Relaxed point defects in Zn2AlGa3O8 (R-3m)

Each is one defect in a periodic cell, named by the atoms that it adds and removes. Nearby atoms may have rearranged, and its site needn't be the most stable one. Unless it was free, the lattice is the bulk crystal's, which may come from another functional.

Zn in place of one O atom (Al6Ga18O47Zn13, charge +4), loosely relaxed in r2SCAN:
84
Lattice="-2.9309 -1.6922 9.4948 -5.8618 -6.7687 -4.7474 2.9309 -8.4608 4.7474" pbc="T T T"
Ga -4.465 -5.943 -2.318
O -5.904 -6.82 -1.317
O -2.956 -6.464 -1.239
O -4.482 -9.548 -0.962
Zn -2.917 -8.197 -0.699
Al -2.965 -5.026 0.003
Al -0.062 -0.067 0.026
Zn -2.981 -10.385 0.119
Zn -5.874 -6.776 0.631
O -2.984 -13.813 1.239
O -1.374 -10.909 1.151
O -5.814 -8.738 1.229
O -4.245 -5.853 1.217
O -1.647 -5.832 1.187
O -2.961 -3.568 1.197
O -2.986 -8.609 1.298
O -0.016 -3.369 1.418
Ga -0.104 -1.662 2.328
Ga 0 -11.832 2.43
Ga -1.444 -9.268 2.436
Ga -2.894 -6.708 2.387
Ga 1.405 -4.278 2.376
Ga -1.51 -4.231 2.358
Ga -4.433 -9.173 2.529
O -5.818 -10.2 3.373
O -0.026 -10.154 3.397
O -2.952 -5.037 3.411
O -1.351 -12.763 3.547
O -2.964 -9.957 3.527
O -1.634 -7.685 3.537
O -1.378 -2.577 3.513
O -4.616 -12.772 3.566
O -7.48 -7.671 3.607
O -4.169 -7.652 3.563
O 1.623 -7.724 3.556
O -0.033 -4.865 3.61
Zn -2.971 -11.839 4.135
Zn -5.725 -6.767 4.085
Zn 0.008 -6.767 4.175
Al -0.231 -3.306 4.667
Al -2.906 -8.44 4.781
Zn -5.879 -10.176 5.397
Zn -0.058 -10.164 5.36
Zn -2.952 -5.071 5.363
O -4.276 -9.183 5.931
O -1.654 -9.206 5.947
O 1.553 -9.218 5.943
O -4.586 -14.327 5.973
O -5.914 -12.057 5.986
O -7.512 -9.262 5.991
O -2.945 -6.932 5.957
O -1.228 -4.168 5.968
O -4.589 -4.143 5.954
O -2.963 -11.833 6.102
O -5.974 -6.708 6.052
O -0.037 -6.724 6.139
Ga -4.398 -12.697 7.053
Ga -1.487 -12.673 7.116
Ga -2.973 -10.142 7.105
Ga -4.404 -7.566 7.095
Ga 1.401 -7.62 7.149
Ga -1.515 -7.648 7.155
Ga -1.478 -2.555 7.162
Ga -0.191 -5.167 7.279
O -2.996 -8.481 8.144
O -5.849 -13.538 8.224
O -2.988 -13.346 8.313
O -4.337 -11.11 8.33
O -1.683 -11.08 8.287
O -0.048 -8.272 8.321
O -4.58 -5.997 8.294
O -2.919 -3.213 8.312
O -1.403 -6.066 8.39
Zn -0.091 -10.13 8.894
Zn -2.998 -5.073 8.947
Al -2.899 -11.811 9.496
Al -0.045 -6.808 9.538
Zn -4.856 -14.313 9.763
Zn -2.951 -8.471 10.095
O -2.961 -10.348 10.702
O -1.333 -7.556 10.751
O 0.024 -10.202 10.857
Ga -0.036 -8.517 11.846
Ga -1.478 -11.01 11.876

Zn in place of one O atom (Al6Ga18O47Zn13, charge -2), loosely relaxed in r2SCAN:
84
Lattice="-2.9309 -1.6922 9.4948 -5.8618 -6.7687 -4.7474 2.9309 -8.4608 4.7474" pbc="T T T"
Ga -4.413 -10.987 -2.3
Ga -4.365 -6.114 -2.336
O -4.508 -9.544 -1.056
Zn -5.864 -7.373 -1.063
O -2.713 -6.558 -1.077
Zn -3.014 -8.421 -0.591
Al -2.905 -5.052 0.036
Zn -2.954 -11.914 0.641
Zn -5.876 -6.517 0.93
O -2.947 -13.778 1.194
O -4.55 -10.963 1.238
O -1.338 -10.918 1.182
O -5.853 -8.685 1.242
O -2.914 -3.54 1.243
O -4.16 -5.754 1.331
O -1.608 -5.806 1.27
O -0.017 -3.465 1.296
O -2.941 -8.448 1.389
Ga -0.019 -1.676 1.803
Ga -5.839 -11.876 2.392
Ga -0.051 -11.866 2.371
Ga -4.401 -9.331 2.377
Ga -1.497 -9.32 2.364
Ga -2.912 -6.76 2.435
Ga -1.47 -4.229 2.45
O -0.036 -10.146 3.33
O -5.85 -10.164 3.37
O -7.497 -7.629 3.437
O 1.601 -7.65 3.439
O -2.938 -5.087 3.466
O -4.609 -12.771 3.599
O -1.271 -12.759 3.601
O -2.941 -9.995 3.567
O -4.25 -7.716 3.58
O -1.633 -7.73 3.583
O -0.008 -4.952 3.573
O -1.37 -2.787 3.687
Zn -2.945 -11.919 4.157
Zn -5.886 -6.779 4.18
Zn 0.001 -6.807 4.184
Al -2.948 -8.482 4.759
Al 0 -3.437 4.772
Zn -5.803 -10.172 5.296
Zn -0.092 -10.187 5.277
Zn -2.935 -5.054 5.395
O -7.44 -9.211 5.514
O 1.539 -9.218 5.514
O -1.654 -9.221 5.947
O -4.596 -4.15 5.926
O -4.653 -14.171 6.025
O -5.914 -11.984 5.988
O -4.236 -9.213 5.955
O -2.946 -6.951 5.952
O -1.293 -4.196 5.982
O -2.944 -11.839 6.133
O -5.881 -6.804 6.131
O -0.004 -6.82 6.133
Ga -2.945 -10.144 7.143
Ga -4.386 -7.595 7.147
Ga -1.499 -7.601 7.138
Ga -1.462 -2.537 7.085
Ga -4.455 -12.632 7.181
Ga -1.445 -12.642 7.189
Ga 1.407 -7.81 7.163
O -2.941 -8.458 8.145
O -5.882 -13.541 8.191
O -2.949 -3.188 8.159
O -2.951 -13.351 8.315
O -4.259 -11.066 8.325
O -1.639 -11.072 8.325
O -4.556 -5.959 8.294
O -1.336 -5.969 8.294
O -0.229 -8.249 8.396
Zn -2.941 -5.036 8.811
Zn 0.062 -10.117 8.862
Al -2.961 -11.842 9.499
Al -0.056 -6.723 9.51
Zn -2.947 -8.43 10.097
O -2.967 -10.326 10.671
O -1.36 -7.463 10.716
O -0.017 -10.133 10.811
Ga -1.487 -10.988 11.812
Ga -0.044 -8.421 11.814
Al -0.015 -10.05 14.098

Zn in place of one O atom (Al6Ga18O47Zn13, charge -4), loosely relaxed in r2SCAN:
84
Lattice="-2.9309 -1.6922 9.4948 -5.8618 -6.7687 -4.7474 2.9309 -8.4608 4.7474" pbc="T T T"
Ga -4.431 -5.911 -2.889
Zn -5.505 -6.574 -1.114
O -4.462 -9.657 -1.014
O -2.588 -6.544 -0.952
Zn -3.145 -8.329 -0.603
Al -2.91 -5.05 0.064
Zn -2.98 -11.792 0.549
O -2.953 -13.687 0.716
Zn -5.921 -6.811 0.945
O -1.347 -10.921 1.195
O -4.571 -10.984 1.281
O -5.858 -8.769 1.291
O -1.582 -5.802 1.328
O -2.877 -3.545 1.339
O -2.965 -8.468 1.403
O -4.155 -5.78 1.385
O -0.016 -3.389 1.413
Ga -0.027 -1.641 2.339
Ga -0.005 -11.827 2.422
Ga -4.403 -9.378 2.432
Ga -1.52 -9.331 2.37
Ga 1.437 -4.252 2.424
Ga -2.918 -6.773 2.451
Ga -1.466 -4.255 2.493
Ga -4.381 -4.215 2.452
O -0.009 -10.067 3.312
O -7.48 -7.687 3.344
O -5.894 -10.169 3.408
O 1.557 -7.712 3.362
O -2.945 -5.113 3.522
O -2.947 -10.019 3.588
O -4.256 -7.747 3.598
O -1.645 -7.744 3.598
O -0.006 -4.984 3.61
O -4.711 -12.623 3.699
O -1.355 -2.789 3.696
O -1.102 -12.456 3.809
Zn -2.933 -12.083 4.15
Zn -5.898 -6.793 4.082
Zn 0.014 -6.84 4.187
Al -2.955 -8.515 4.778
Al 0.013 -3.448 4.795
Zn -5.846 -10.191 5.34
Zn -0.071 -10.236 5.263
Zn -2.96 -5.102 5.44
O -7.461 -9.191 5.46
O 1.525 -9.243 5.608
O -1.652 -9.26 5.941
O -4.614 -4.145 5.899
O -4.662 -14.229 5.992
O -5.939 -12.007 5.989
O -4.26 -9.225 5.973
O -2.937 -6.994 5.967
O -5.762 -6.701 6.042
O -1.313 -4.223 5.99
O -2.95 -11.857 6.141
O -0.018 -6.801 6.131
Ga -4.457 -12.658 7.131
Ga -2.968 -10.175 7.143
Ga 1.511 -7.704 7.058
Ga -1.468 -7.645 7.136
Ga -1.486 -2.585 7.092
Ga -4.388 -7.609 7.193
Ga -0.025 -5.107 7.181
O -5.875 -13.565 8.118
O -2.893 -8.5 8.135
O -2.997 -3.229 8.124
O -2.982 -13.359 8.312
O -4.303 -11.085 8.309
O -1.655 -11.097 8.327
O -4.488 -5.951 8.296
O -1.387 -6.014 8.31
O -0.147 -8.271 8.367
Zn 0.055 -10.13 8.823
Zn -2.927 -5.009 8.96
Al -3.012 -11.852 9.479
Al -0.057 -6.753 9.501
Zn -2.994 -8.445 10.068
O -3.01 -10.333 10.622
O -1.385 -7.495 10.687
O -0.021 -10.165 10.764
Ga -1.509 -10.982 11.727
Ga -0.049 -8.45 11.804
Al -0.097 -10.193 14.048

Zn in place of one O atom (Al6Ga18O47Zn13, charge +3, atomic moments summing to 0.6 μB), loosely relaxed in r2SCAN:
84
Lattice="-2.9309 -1.6922 9.4948 -5.8618 -6.7687 -4.7474 2.9309 -8.4608 4.7474" pbc="T T T"
Ga -4.439 -5.962 -2.316
O -5.902 -6.802 -1.317
O -2.941 -6.528 -1.223
O -4.537 -9.461 -1.06
Zn -2.882 -8.322 -0.685
Al -2.956 -5.053 0.002
Al -0.058 -0.059 0.033
Zn -3.37 -10.607 0.42
Zn -5.886 -6.761 0.633
O -1.391 -10.89 1.142
O -2.956 -13.803 1.233
O -5.856 -8.694 1.223
O -4.25 -5.85 1.211
O -1.642 -5.832 1.189
O -2.96 -3.573 1.191
O -2.952 -8.546 1.305
O -0.031 -3.373 1.397
Ga 0.001 -11.832 2.42
Ga -1.446 -9.272 2.415
Ga -2.906 -6.743 2.364
Ga -1.515 -4.231 2.36
Ga 1.406 -4.243 2.371
Ga -0.067 -1.68 2.364
Ga -4.423 -9.254 2.468
O -5.847 -10.181 3.385
O -0.021 -10.154 3.395
O -2.958 -5.064 3.404
O -1.33 -12.781 3.542
O -2.935 -9.962 3.542
O -4.177 -7.706 3.534
O -1.629 -7.687 3.539
O -1.388 -2.59 3.521
O -4.595 -12.767 3.57
O -7.493 -7.653 3.608
O 1.619 -7.712 3.562
O -0.032 -4.855 3.605
Zn -2.946 -11.844 4.136
Zn -5.711 -6.802 4.075
Zn 0.001 -6.757 4.168
Al -0.218 -3.301 4.687
Al -2.906 -8.45 4.768
Zn -5.873 -10.164 5.388
Zn -0.038 -10.163 5.363
Zn -2.957 -5.07 5.358
O -4.262 -9.188 5.931
O -1.64 -9.202 5.949
O -2.948 -6.936 5.947
O -4.594 -14.302 5.991
O -5.91 -12.04 5.98
O -7.509 -9.258 5.984
O 1.573 -9.219 5.96
O -1.256 -4.154 5.969
O -4.596 -4.138 5.95
O -2.952 -11.844 6.099
O -5.957 -6.72 6.05
O -0.02 -6.727 6.131
Ga -4.413 -12.665 7.085
Ga -1.488 -12.685 7.116
Ga -2.951 -10.142 7.108
Ga -4.403 -7.586 7.104
Ga -1.5 -7.627 7.144
Ga 1.424 -7.612 7.149
Ga -0.129 -5.137 7.239
Ga -1.487 -2.537 7.158
O -2.968 -8.466 8.142
O -5.875 -13.487 8.246
O -2.994 -13.366 8.323
O -4.271 -11.087 8.292
O -1.663 -11.096 8.291
O -0.037 -8.261 8.323
O -4.576 -6.008 8.289
O -2.929 -3.201 8.31
O -1.373 -6.038 8.361
Zn -0.084 -10.124 8.896
Zn -2.983 -5.073 8.929
Al -2.929 -11.806 9.489
Al -0.037 -6.785 9.531
Zn -4.832 -14.281 9.748
Zn -2.949 -8.463 10.092
O -2.952 -10.339 10.698
O -1.336 -7.53 10.747
O 0.008 -10.176 10.862
Ga -1.482 -10.999 11.874
Ga -0.05 -8.488 11.856

Zn in place of one O atom (Al6Ga18O47Zn13, charge -1, atomic moments summing to 0.7 μB), loosely relaxed in r2SCAN:
84
Lattice="-2.9309 -1.6922 9.4948 -5.8618 -6.7687 -4.7474 2.9309 -8.4608 4.7474" pbc="T T T"
Ga -4.39 -6.038 -2.364
Ga -4.409 -10.983 -2.316
O -4.516 -9.51 -1.062
O -2.832 -6.579 -1.142
Zn -5.87 -7.485 -1.042
Zn -2.974 -8.453 -0.569
Al -2.923 -5.064 0.031
Zn -2.948 -11.866 0.633
Zn -5.868 -6.523 0.913
O -2.947 -13.747 1.217
O -4.557 -10.957 1.238
O -1.33 -10.91 1.191
O -1.622 -5.817 1.244
O -2.915 -3.537 1.231
O -5.858 -8.692 1.255
O -4.166 -5.755 1.322
O -0.017 -3.478 1.272
O -2.94 -8.452 1.394
Ga -0.029 -1.699 1.774
Ga -5.844 -11.875 2.39
Ga -0.045 -11.862 2.369
Ga -4.404 -9.329 2.388
Ga -1.49 -9.313 2.376
Ga -2.915 -6.763 2.43
Ga -1.475 -4.227 2.437
O -0.03 -10.156 3.348
O -5.857 -10.177 3.386
O -7.498 -7.633 3.454
O 1.604 -7.648 3.454
O -2.931 -5.08 3.454
O -4.582 -12.803 3.576
O -1.297 -12.789 3.577
O -2.94 -9.99 3.572
O -4.248 -7.714 3.58
O -1.632 -7.724 3.583
O -0.007 -4.935 3.557
O -1.367 -2.758 3.685
Zn -2.946 -11.897 4.162
Zn -5.878 -6.773 4.169
Zn -0.004 -6.792 4.173
Al -2.949 -8.473 4.762
Al -0.004 -3.441 4.777
Zn -5.81 -10.164 5.311
Zn -0.092 -10.173 5.29
Zn -2.937 -5.063 5.387
O -7.422 -9.145 5.601
O 1.52 -9.15 5.584
O -4.586 -4.148 5.938
O -4.64 -14.183 6.021
O -5.908 -11.988 5.976
O -4.24 -9.211 5.96
O -1.656 -9.217 5.955
O -2.947 -6.952 5.959
O -1.301 -4.195 5.986
O -2.944 -11.837 6.13
O -5.884 -6.788 6.12
O -0.007 -6.803 6.12
Ga -2.948 -10.144 7.142
Ga 1.429 -7.74 7.123
Ga -4.4 -7.607 7.139
Ga -1.492 -7.611 7.133
Ga -1.465 -2.545 7.098
Ga -4.447 -12.637 7.177
Ga -1.448 -12.644 7.182
O -5.886 -13.533 8.183
O -2.945 -8.456 8.153
O -2.946 -3.187 8.218
O -2.948 -13.349 8.315
O -4.252 -11.07 8.325
O -1.646 -11.075 8.323
O -0.121 -8.272 8.337
O -4.574 -5.992 8.294
O -1.319 -6.002 8.295
Zn -2.943 -5.079 8.781
Zn 0.019 -10.149 8.883
Al -5.873 -16.802 9.361
Al -2.954 -11.844 9.505
Al -0.035 -6.739 9.506
Zn -2.946 -8.44 10.11
O -2.96 -10.331 10.684
O -1.342 -7.48 10.695
O -0.017 -10.146 10.828
Ga -1.485 -10.993 11.831
Ga -0.04 -8.425 11.817

Zn in place of one O atom (Al6Ga18O47Zn13, charge -3, atomic moments summing to 0.8 μB), loosely relaxed in r2SCAN:
84
Lattice="-2.9309 -1.6922 9.4948 -5.8618 -6.7687 -4.7474 2.9309 -8.4608 4.7474" pbc="T T T"
Ga -4.41 -5.906 -2.91
Ga -5.796 -8.437 -2.365
Zn -5.446 -6.561 -1.11
O -4.462 -9.645 -1.038
O -2.642 -6.562 -0.986
Zn -3.064 -8.387 -0.605
Al -2.906 -5.052 0.04
Zn -2.975 -11.782 0.556
O -2.972 -13.685 0.753
Zn -5.996 -6.844 0.957
O -1.34 -10.918 1.202
O -4.58 -10.97 1.268
O -5.87 -8.757 1.277
O -4.204 -5.81 1.321
O -1.602 -5.804 1.302
O -2.895 -3.555 1.304
O -2.963 -8.475 1.393
O -0.008 -3.384 1.412
Ga -4.324 -14.36 2.379
Ga -0.009 -11.829 2.426
Ga -4.407 -9.368 2.421
Ga -1.508 -9.325 2.379
Ga -2.934 -6.777 2.421
Ga 1.434 -4.27 2.418
Ga -1.476 -4.244 2.467
O -5.901 -10.158 3.399
O -0.008 -10.083 3.352
O -7.491 -7.697 3.376
O 1.547 -7.732 3.405
O -2.966 -5.111 3.478
O -2.949 -10.005 3.583
O -4.256 -7.742 3.582
O -1.649 -7.734 3.586
O -0.022 -4.975 3.6
O -4.703 -12.62 3.679
O -1.342 -2.755 3.656
O -1.143 -12.521 3.763
Zn -2.935 -11.99 4.141
Zn -5.893 -6.789 4.072
Zn 0 -6.828 4.192
Al -2.95 -8.5 4.773
Al 0.002 -3.447 4.783
Zn -5.839 -10.197 5.334
Zn -0.022 -10.2 5.316
Zn -2.972 -5.107 5.408
O -7.478 -9.233 5.498
O 1.58 -9.231 5.776
O -1.64 -9.252 5.94
O -4.612 -4.148 5.908
O -4.662 -14.241 5.993
O -5.932 -12.018 5.984
O -4.253 -9.228 5.967
O -2.933 -6.99 5.963
O -5.758 -6.705 6.033
O -1.332 -4.207 5.975
O -2.957 -11.856 6.128
O -0.001 -6.789 6.138
Ga -4.457 -12.662 7.132
Ga -2.952 -10.171 7.137
Ga -1.458 -7.644 7.133
Ga -1.504 -2.585 7.101
Ga -1.469 -12.687 7.161
Ga -4.388 -7.619 7.186
Ga -0.045 -5.09 7.171
O -5.877 -13.57 8.124
O -2.896 -8.497 8.137
O -3.014 -3.23 8.157
O -2.981 -13.36 8.301
O -4.286 -11.091 8.308
O -1.649 -11.103 8.316
O -4.5 -5.967 8.299
O -1.383 -6.017 8.31
O -0.106 -8.264 8.35
Zn 0.041 -10.134 8.83
Zn -2.929 -5.023 8.958
Al -2.996 -11.857 9.481
Al -0.06 -6.753 9.501
Zn -2.995 -8.453 10.075
O -3.005 -10.339 10.636
O -1.381 -7.511 10.69
O -0.028 -10.162 10.779
Ga -1.514 -10.992 11.748
Ga -0.062 -8.461 11.831
Al -0.11 -10.204 14.088

Zn in place of one Ga atom (Al6Ga17O48Zn13, charge -1), relaxed in r2SCAN:
84
Lattice="-2.9309 -1.6922 9.4948 -5.8618 -6.7687 -4.7474 2.9309 -8.4608 4.7474" pbc="T T T"
Ga -5.858 -8.461 -2.375
Ga -4.391 -5.92 -2.375
O -5.862 -6.769 -1.361
O -4.554 -9.4 -1.199
O -2.931 -6.586 -1.203
Zn -2.93 -8.459 -0.587
Al -2.93 -5.074 0.008
Zn -2.929 -11.832 0.609
Zn -5.843 -6.764 0.607
O -4.278 -5.761 1.137
O -1.582 -5.757 1.137
O -2.931 -13.719 1.194
O -4.567 -10.92 1.198
O -1.294 -10.915 1.193
O -5.866 -8.647 1.195
O -2.928 -3.541 1.182
O -2.932 -8.558 1.335
O 0.012 -3.371 1.353
Ga -7.323 -9.31 2.372
Ga -4.386 -9.298 2.383
Ga -1.476 -9.295 2.381
Zn -2.929 -6.77 2.374
Ga -4.383 -4.245 2.365
Ga -1.473 -4.242 2.364
Ga 1.464 -4.231 2.374
O -5.872 -10.17 3.393
O 0.01 -10.162 3.386
O -2.928 -4.982 3.412
O -1.303 -12.777 3.528
O -7.491 -7.708 3.547
O 1.63 -7.705 3.549
O -1.292 -2.62 3.548
O -4.557 -12.792 3.554
O -2.931 -9.999 3.565
O -4.278 -7.783 3.609
O -1.582 -7.779 3.611
O 0.006 -4.894 3.551
Zn -5.845 -6.78 4.133
Zn -0.016 -6.777 4.14
Zn -2.924 -11.859 4.154
Al -2.931 -8.465 4.739
Al 0.001 -3.386 4.747
Zn -5.853 -10.151 5.348
Zn -0.005 -10.142 5.34
Zn -2.93 -5.08 5.334
O -4.558 -14.296 5.945
O -5.86 -12.033 5.944
O -7.485 -9.212 5.939
O 1.628 -9.21 5.939
O -2.929 -6.954 5.949
O -4.553 -4.135 5.941
O -1.306 -4.141 5.946
O -4.236 -9.227 5.967
O -1.626 -9.224 5.965
O -2.938 -11.84 6.107
O -5.862 -6.774 6.094
O 0.002 -6.772 6.107
Ga -4.39 -12.694 7.122
Ga -2.931 -10.155 7.129
Ga -4.395 -7.617 7.12
Ga -1.468 -7.621 7.121
Ga 1.466 -7.617 7.121
Ga -5.86 -5.078 7.111
Ga -0.001 -5.08 7.121
O -5.86 -13.537 8.142
O -2.929 -8.458 8.147
O -2.932 -13.357 8.299
O -4.239 -11.096 8.3
O -1.634 -11.086 8.3
O 0.002 -8.283 8.3
O -4.555 -6.006 8.275
O -1.306 -6.021 8.302
O -2.931 -3.2 8.297
Zn 0.001 -10.17 8.884
Zn -2.938 -5.082 8.893
Al -5.86 -16.919 9.492
Al -2.93 -11.847 9.494
Al 0.001 -6.775 9.497
Zn -2.947 -8.453 10.108
O -2.927 -10.337 10.689
O -1.3 -7.524 10.694
O 0.001 -10.156 10.847
Ga -1.469 -11 11.866
Ga 0.001 -8.462 11.868

Ga in place of one O atom (Al6Ga19O47Zn12, charge +1), loosely relaxed in r2SCAN:
84
Lattice="-2.9309 -1.6922 9.4948 -5.8618 -6.7687 -4.7474 2.9309 -8.4608 4.7474" pbc="T T T"
Ga -4.4 -10.986 -2.346
Ga -4.376 -5.99 -2.328
O -5.885 -6.788 -1.331
O -2.907 -6.612 -1.19
O -4.607 -9.424 -1.085
Zn -2.912 -8.494 -0.602
Al -2.928 -5.092 0.001
Al -0.033 -0.038 0.024
Zn -2.195 -12.286 0.313
Zn -5.867 -6.726 0.605
Ga -4.069 -11.245 0.942
O -2.866 -13.865 1.236
O -1.151 -10.909 1.197
O -5.96 -8.594 1.223
O -4.225 -5.851 1.199
O -1.62 -5.842 1.203
O -2.929 -3.586 1.185
O -2.975 -8.516 1.356
O -0.014 -3.39 1.399
Ga -4.401 -14.354 2.384
Ga -4.509 -9.253 2.448
Ga -1.479 -9.334 2.362
Ga -2.917 -6.785 2.362
Ga -4.384 -4.242 2.364
Ga -1.485 -4.244 2.365
Ga -0.04 -1.682 2.375
O -0.011 -10.149 3.412
O -2.925 -5.09 3.39
O -1.286 -12.81 3.548
O -4.579 -12.731 3.535
O -5.978 -10.068 3.471
O -2.955 -9.981 3.539
O -1.628 -7.721 3.536
O -1.408 -2.586 3.505
O -4.224 -7.701 3.557
O 1.613 -7.69 3.556
O -7.523 -7.649 3.587
O -0.007 -4.841 3.655
Zn -2.906 -11.862 4.116
Zn -5.814 -6.791 4.13
Zn -0.015 -6.774 4.146
Al -2.914 -8.468 4.747
Al -0.256 -3.23 4.735
Zn -2.956 -5.087 5.343
Zn -0.01 -10.166 5.363
Zn -5.857 -10.14 5.414
O -4.566 -14.277 5.872
O -5.886 -12.009 5.933
O -4.222 -9.213 5.937
O -1.616 -9.202 5.94
O -2.927 -6.951 5.933
O -7.497 -9.284 5.987
O 1.589 -9.214 5.961
O -4.509 -4.113 5.962
O -1.389 -4.066 5.967
O -2.903 -11.846 6.079
O -5.867 -6.777 6.096
O 0.009 -6.685 6.107
Ga -4.372 -12.673 7.043
Ga -2.923 -10.152 7.112
Ga -4.382 -7.626 7.117
Ga -1.472 -7.594 7.106
Ga -5.804 -5.073 7.151
Ga -0.138 -4.993 7.217
Ga -1.545 -2.482 7.166
O -5.79 -13.551 8.002
O -2.919 -8.462 8.13
O -2.931 -13.365 8.293
O -4.222 -11.1 8.278
O -1.621 -11.096 8.282
O -0.024 -8.232 8.282
O -4.545 -6.035 8.305
O -1.353 -5.992 8.311
O -2.972 -3.187 8.325
Zn -0.07 -10.084 8.89
Zn -2.964 -5.061 8.934
Al -2.881 -11.823 9.491
Al -0.03 -6.743 9.491
Zn -2.934 -8.46 10.082
O -2.941 -10.321 10.689
O -1.344 -7.493 10.68
O -0.04 -10.124 10.848
Ga -0.033 -8.449 11.812
Ga -1.502 -10.976 11.884

Ga in place of one O atom (Al6Ga19O47Zn12, charge +3), loosely relaxed in r2SCAN:
84
Lattice="-2.9309 -1.6922 9.4948 -5.8618 -6.7687 -4.7474 2.9309 -8.4608 4.7474" pbc="T T T"
Ga -4.411 -5.942 -2.308
Ga -2.897 -3.355 -2.32
O -5.916 -6.733 -1.352
O -4.632 -9.382 -1.172
O -2.942 -6.593 -1.212
Zn -2.948 -8.472 -0.624
Al -2.951 -5.085 -0.004
Ga -3.95 -11.752 0.623
Zn -5.895 -6.738 0.619
O -3.033 -13.585 1.141
O -1.275 -10.909 1.198
O -5.832 -8.686 1.197
O -4.255 -5.853 1.205
O -1.633 -5.825 1.19
O -2.966 -3.575 1.172
O -2.94 -8.509 1.33
O -0.06 -3.353 1.363
Ga -2.897 -6.775 2.338
Ga -1.528 -4.218 2.341
Ga -0.061 -1.652 2.346
Ga -7.339 -9.286 2.391
Ga -4.365 -9.289 2.393
Ga -1.46 -9.323 2.367
Ga 1.392 -4.185 2.358
O -5.834 -10.153 3.363
O 0.007 -10.14 3.407
O -2.95 -5.086 3.387
O -1.318 -12.794 3.537
O -2.933 -10.004 3.525
O -4.146 -7.754 3.52
O -1.634 -7.733 3.53
O 1.602 -7.693 3.547
O -1.414 -2.581 3.496
O -4.62 -12.763 3.569
O -7.492 -7.628 3.593
O -0.01 -4.863 3.618
Zn -5.659 -6.894 4.05
Zn -2.942 -11.868 4.138
Zn -0.067 -6.811 4.121
Al 2.864 -8.461 4.744
Al -0.209 -3.256 4.657
Al -2.903 -8.489 4.755
Zn -2.94 -5.085 5.344
Zn -0.024 -10.157 5.362
Zn -5.894 -10.126 5.372
O -7.538 -9.153 5.947
O -4.259 -9.21 5.924
O 1.582 -9.153 5.947
O -2.952 -6.957 5.939
O -1.267 -4.123 5.945
O -4.611 -14.269 5.996
O -5.917 -12.011 5.985
O -1.637 -9.217 5.953
O -5.947 -6.74 6.043
O -4.542 -4.132 5.951
O -2.947 -11.862 6.099
O -0.025 -6.716 6.105
Ga -1.48 -12.7 7.105
Ga -4.42 -12.64 7.09
Ga -2.957 -10.159 7.113
Ga -4.409 -7.629 7.115
Ga -1.52 -7.63 7.137
Ga 1.389 -7.614 7.169
Ga -0.163 -5.103 7.235
O -2.961 -8.482 8.142
O -5.96 -13.54 8.3
O -3.015 -13.407 8.336
O -4.257 -11.108 8.293
O -1.659 -11.124 8.285
O -0.061 -8.254 8.326
O -4.578 -6.038 8.28
O -1.389 -6.025 8.345
O -2.919 -3.175 8.306
Zn -0.101 -10.128 8.893
Zn -3.008 -5.058 8.901
Al -2.915 -11.802 9.507
Al -0.06 -6.766 9.529
Zn -4.567 -14.187 9.662
Zn -2.95 -8.461 10.091
O -2.929 -10.328 10.694
O -1.349 -7.494 10.742
O 0.014 -10.145 10.857
Ga -0.067 -8.466 11.849
Ga -1.474 -10.997 11.864

Ga in place of one O atom (Al6Ga19O47Zn12, charge +5), loosely relaxed in r2SCAN:
84
Lattice="-2.9309 -1.6922 9.4948 -5.8618 -6.7687 -4.7474 2.9309 -8.4608 4.7474" pbc="T T T"
Ga -4.479 -5.928 -2.315
Ga -2.916 -3.383 -2.309
O -5.898 -6.827 -1.31
O -2.954 -6.417 -1.251
O -4.413 -9.616 -0.89
Zn -3.028 -8.102 -0.683
Ga -2.818 -10.332 -0.006
Al -2.96 -5.007 0.007
Zn -5.876 -6.782 0.639
O -1.404 -10.938 1.109
O -3 -13.817 1.246
O -3.005 -8.807 1.223
O -5.813 -8.741 1.233
O -4.234 -5.861 1.226
O -1.653 -5.829 1.198
O -2.959 -3.559 1.201
O -0.009 -3.356 1.426
Ga -0.135 -1.646 2.311
Ga -1.443 -9.276 2.447
Ga -2.883 -6.639 2.446
Ga 1.389 -4.29 2.365
Ga -1.504 -4.208 2.362
Ga -4.438 -9.204 2.526
O -5.822 -10.204 3.382
O -0.032 -10.163 3.387
O -2.956 -4.992 3.43
O -1.351 -12.748 3.545
O -2.957 -9.953 3.535
O -4.15 -7.659 3.521
O -1.636 -7.679 3.51
O -1.357 -2.567 3.523
O -4.621 -12.777 3.578
O -7.48 -7.658 3.608
O 1.623 -7.718 3.551
O -0.037 -4.862 3.605
Zn -2.977 -11.837 4.128
Zn -5.689 -6.764 4.06
Zn 0.014 -6.764 4.184
Al -0.231 -3.316 4.683
Al 2.858 -8.527 4.775
Al -2.904 -8.444 4.773
Zn -5.888 -10.182 5.404
Zn -0.065 -10.158 5.351
Zn -2.944 -5.065 5.384
O -4.28 -9.182 5.928
O -1.652 -9.195 5.938
O 1.537 -9.211 5.938
O -2.948 -6.934 5.943
O -4.594 -14.336 5.986
O -5.916 -12.07 6.004
O -7.518 -9.261 6.004
O -5.972 -6.7 6.037
O -1.227 -4.173 5.977
O -4.595 -4.149 5.958
O -2.969 -11.813 6.104
O -0.042 -6.721 6.143
Ga -4.38 -12.711 7.019
Ga -1.486 -12.652 7.108
Ga -2.965 -10.119 7.086
Ga -4.399 -7.558 7.085
Ga -1.516 -7.644 7.154
Ga 1.392 -7.617 7.156
Ga -1.478 -2.562 7.166
Ga -0.194 -5.171 7.291
O -3.005 -8.485 8.141
O -5.843 -13.502 8.289
O -2.986 -13.335 8.302
O -1.703 -11.06 8.28
O -0.053 -8.275 8.324
O -4.569 -5.992 8.297
O -2.921 -3.207 8.316
O -4.411 -11.128 8.368
O -1.408 -6.072 8.398
Zn -0.087 -10.13 8.893
Zn -2.991 -5.066 8.95
Al -2.865 -11.817 9.498
Al -0.055 -6.816 9.539
Zn -4.808 -14.394 9.756
Zn -2.964 -8.479 10.095
O -2.979 -10.364 10.698
O -1.336 -7.566 10.766
O 0.02 -10.215 10.857
Ga -0.038 -8.537 11.838
Ga -1.482 -11.011 11.882
